Relaxed surfaces of BN (R3m)

Miller indices refer to the conventional cell with roughly a = 2.5 Å, c = 31.4 Å. A slab's termination, or an adsorbate's site, needn't be the most stable one. Unless it was free, the lattice is the bulk crystal's, which may come from another functional.

A (11-20) slab (40 B and 40 N atoms), relaxed in r2SCAN+rVV10:
80
Lattice="4.4113 0 0 1.4704 10.4515 0 0 0 22.094" pbc="T T F"
N 1.512 3.622 6.581
N 2.957 5.684 6.579
N 2.928 9.877 6.572
N 4.504 1.506 6.654
N 4.332 7.764 6.65
B 0.204 0.095 6.819
B 1.351 2.208 6.796
B 2.785 4.272 6.797
B 4.213 6.355 6.818
B 3.077 8.467 6.789
N 2.242 1.559 7.827
B 3.688 2.085 7.819
N 3.691 3.637 7.826
B 0.722 4.182 7.802
N 5.143 5.73 7.832
B 2.183 6.265 7.795
N 2.181 7.825 7.824
B 5.149 8.353 7.813
N 5.152 9.912 7.827
B 3.705 10.45 7.795
N 4.419 1.569 9.149
N 1.469 3.656 9.135
B 2.936 4.178 9.147
N 2.933 5.737 9.136
N 4.414 7.838 9.147
B 2.947 8.363 9.148
N 2.954 9.922 9.134
B 1.484 10.447 9.15
B 1.474 2.096 9.15
B 4.403 6.265 9.15
N 2.215 1.569 10.405
B 3.684 2.092 10.409
N 3.679 3.653 10.407
B 0.737 4.175 10.406
N 5.145 5.736 10.408
B 2.204 6.26 10.404
N 2.205 7.836 10.404
B 5.147 8.358 10.409
N 5.153 9.92 10.409
B 3.683 10.444 10.404
N 4.42 1.569 11.689
B 1.479 2.092 11.685
N 1.473 3.653 11.687
B 2.942 4.175 11.688
N 2.939 5.736 11.686
B 4.41 6.26 11.691
N 4.411 7.836 11.69
B 2.941 8.358 11.685
N 2.947 9.92 11.685
B 1.478 10.444 11.69
N 2.213 1.569 12.945
B 3.68 2.096 12.944
B 0.73 4.178 12.947
B 2.197 6.265 12.944
N 2.208 7.838 12.947
B 5.153 8.363 12.946
B 3.69 10.447 12.944
N 3.674 3.656 12.959
N 5.139 5.737 12.958
N 5.159 9.922 12.96
N 4.448 1.559 14.267
B 1.482 2.085 14.275
N 1.485 3.637 14.268
B 2.928 4.182 14.292
N 2.938 5.73 14.262
B 4.389 6.265 14.299
N 4.386 7.825 14.27
B 2.943 8.353 14.281
N 2.946 9.912 14.267
B 1.499 10.45 14.299
B 2.409 0.095 15.275
B 3.557 2.208 15.298
B 4.991 4.272 15.297
B 2.007 6.355 15.276
B 5.283 8.467 15.305
N 2.299 1.506 15.44
N 2.127 7.764 15.444
N 3.718 3.622 15.513
N 5.162 5.684 15.515
N 5.133 9.877 15.522

A (10-11) slab (25 B and 25 N atoms), relaxed in r2SCAN+rVV10 with the first 18 atoms held:
50
Lattice="2.5469 0 0 -1.2734 10.4773 0 0 0 23.8518" pbc="T T F"
N 1.273 5.986 9.965
B 1.273 4.427 10.074
N 0 8.132 10.551
B 0 6.561 10.661
N 0 1.88 10.99
B 0 0.309 11.101
N 1.273 4.011 11.578
B 1.273 2.454 11.687
N 0 10.314 11.871
B 0 8.757 11.981
N 0 6.14 12.165
B 0 4.582 12.274
N 1.273 8.287 12.751
B 1.273 6.715 12.861
N 1.273 2.035 13.191
B 1.273 0.464 13.301
N 0 4.166 13.778
B 0 2.608 13.887
N 0 1.521 6.342
B 1.273 2.282 6.49
B 0 0.117 6.613
N 1.273 3.715 6.754
N 0 9.852 6.882
B 0 4.39 7.095
B 0 8.617 7.647
N 0 5.748 7.689
N 1.273 8.06 8.224
B 1.273 6.221 8.308
N 1.273 1.701 8.905
B 1.273 0.35 9.145
B 0 2.362 9.411
N 0 3.845 9.489
N 1.273 10.155 9.65
B 1.273 8.595 9.764
N 1.273 10.473 14.113
B 1.273 8.899 14.206
B 1.273 4.763 14.252
N 1.273 6.226 14.469
B 0 6.956 14.83
N 0 8.322 14.814
N 0 2.36 15.511
B 0 0.426 15.671
B 1.273 2.961 16.006
N 1.273 0.06 16.363
N 1.273 4.218 16.806
B 0 4.931 17.059
B 0 9.259 17.054
N 0 6.356 17.375
B 1.273 7.13 17.45
N 1.273 8.565 17.39
